Relaxed structures: Ag(001) on Ti-ended Ti2AlC(0001) (211 MAX structure)

The metal film is strained to fit the substrate, and the learned potential PET-MAD placed it. DFT then relaxed the substrate's upper half and the film's two nearest planes, with the rest of the film rigid.

The substrate's slab alone (24 Al, 24 C and 48 Ti atoms), relaxed in r2SCAN+rVV10:
96
Lattice="-4.5741 -7.9226 0 10.673 -2.6409 0 0 0 30.853" pbc="T T F"
Al 0 -8.803 5.5
Al 3.049 -8.803 5.5
Al 6.099 -8.803 5.5
Al -1.525 -6.162 5.5
Al 1.524 -6.162 5.5
Al 4.574 -6.162 5.5
Al 7.623 -6.162 5.5
Al 0 -3.521 5.5
Al 3.049 -3.521 5.5
Al 6.099 -3.521 5.5
Al 9.148 -3.521 5.5
Al 1.524 -0.88 5.5
Ti 4.574 -9.683 7.73
Ti -3.05 -7.042 7.73
Ti -0.001 -7.042 7.73
Ti 3.049 -7.042 7.73
Ti 6.098 -7.043 7.73
Ti -1.525 -4.402 7.73
Ti 1.524 -4.402 7.73
Ti 4.574 -4.402 7.73
Ti 7.623 -4.402 7.73
Ti -0.001 -1.761 7.73
Ti 3.049 -1.761 7.73
Ti 6.098 -1.761 7.73
C -1.525 -7.923 8.892
C 1.524 -7.923 8.892
C 4.574 -7.923 8.892
C -3.05 -5.282 8.892
C 0 -5.282 8.892
C 3.049 -5.282 8.892
C 6.098 -5.282 8.892
C -1.525 -2.641 8.892
C 1.524 -2.641 8.892
C 4.574 -2.641 8.892
C 7.623 -2.641 8.892
C 0 0 8.892
Ti 0 -8.803 10.03
Ti 3.049 -8.803 10.03
Ti 6.099 -8.803 10.03
Ti -1.525 -6.162 10.03
Ti 1.525 -6.162 10.03
Ti 4.574 -6.162 10.03
Ti 7.624 -6.162 10.03
Ti 0 -3.521 10.03
Ti 3.049 -3.521 10.03
Ti 6.099 -3.521 10.03
Ti 9.148 -3.521 10.03
Ti 1.525 -0.88 10.03
Al 4.574 -9.683 12.305
Al -3.049 -7.042 12.305
Al 0 -7.042 12.305
Al 3.049 -7.042 12.305
Al 6.099 -7.042 12.305
Al -1.525 -4.401 12.305
Al 1.525 -4.401 12.305
Al 4.574 -4.401 12.305
Al 7.624 -4.401 12.305
Al 0 -1.761 12.305
Al 3.049 -1.761 12.305
Al 6.099 -1.761 12.305
Ti -0.001 -8.802 14.572
Ti 3.049 -8.802 14.572
Ti 6.098 -8.802 14.572
Ti -1.525 -6.161 14.572
Ti 1.524 -6.161 14.572
Ti 4.573 -6.161 14.572
Ti 7.623 -6.161 14.572
Ti -0.001 -3.52 14.572
Ti 3.049 -3.52 14.572
Ti 6.098 -3.52 14.572
Ti 9.148 -3.52 14.572
Ti 1.524 -0.88 14.572
C -1.525 -7.922 15.747
C 1.524 -7.922 15.747
C 4.574 -7.922 15.747
C -3.05 -5.281 15.747
C -0.001 -5.281 15.747
C 3.049 -5.281 15.747
C 6.098 -5.281 15.747
C -1.525 -2.641 15.747
C 1.524 -2.641 15.747
C 4.574 -2.641 15.747
C 7.623 -2.641 15.747
C -0.001 0 15.747
Ti 4.574 -9.683 16.864
Ti -3.05 -7.042 16.864
Ti 0 -7.042 16.864
Ti 3.049 -7.042 16.864
Ti 6.098 -7.042 16.864
Ti -1.525 -4.401 16.864
Ti 1.524 -4.401 16.864
Ti 4.574 -4.401 16.864
Ti 7.623 -4.401 16.864
Ti 0 -1.761 16.864
Ti 3.049 -1.761 16.864
Ti 6.098 -1.761 16.864

The strained film alone (44 Ag atoms), relaxed in r2SCAN+rVV10:
44
Lattice="-4.5741 -7.9226 0 10.673 -2.6409 0 0 0 30.853" pbc="T T F"
Ag 3.734 -9.193 19.33
Ag 5.952 -7.272 19.33
Ag 1.655 -7.032 19.33
Ag -2.642 -6.792 19.33
Ag 8.169 -5.351 19.33
Ag 3.872 -5.111 19.33
Ag -0.424 -4.871 19.33
Ag 6.09 -3.191 19.33
Ag 1.793 -2.95 19.33
Ag 4.011 -1.03 19.33
Ag -0.286 -0.79 19.33
Ag 5.883 -9.312 21.253
Ag 1.586 -9.072 21.253
Ag 3.804 -7.151 21.253
Ag -0.493 -6.911 21.253
Ag 6.022 -5.231 21.253
Ag 1.725 -4.991 21.253
Ag -2.572 -4.751 21.253
Ag 8.239 -3.31 21.253
Ag 3.942 -3.07 21.253
Ag -0.354 -2.83 21.253
Ag 1.863 -0.909 21.253
Ag 3.737 -9.19 23.224
Ag 5.955 -7.269 23.224
Ag 1.658 -7.029 23.224
Ag -2.639 -6.789 23.224
Ag 8.173 -5.348 23.224
Ag 3.876 -5.108 23.224
Ag -0.421 -4.868 23.224
Ag 6.094 -3.188 23.224
Ag 1.797 -2.948 23.224
Ag 4.014 -1.027 23.224
Ag -0.282 -0.787 23.224
Ag 5.886 -9.31 25.262
Ag 1.589 -9.07 25.262
Ag 3.807 -7.149 25.262
Ag -0.49 -6.909 25.262
Ag 6.024 -5.228 25.262
Ag 1.727 -4.988 25.262
Ag -2.569 -4.748 25.262
Ag 8.242 -3.308 25.262
Ag 3.945 -3.068 25.262
Ag -0.352 -2.828 25.262
Ag 1.866 -0.907 25.262
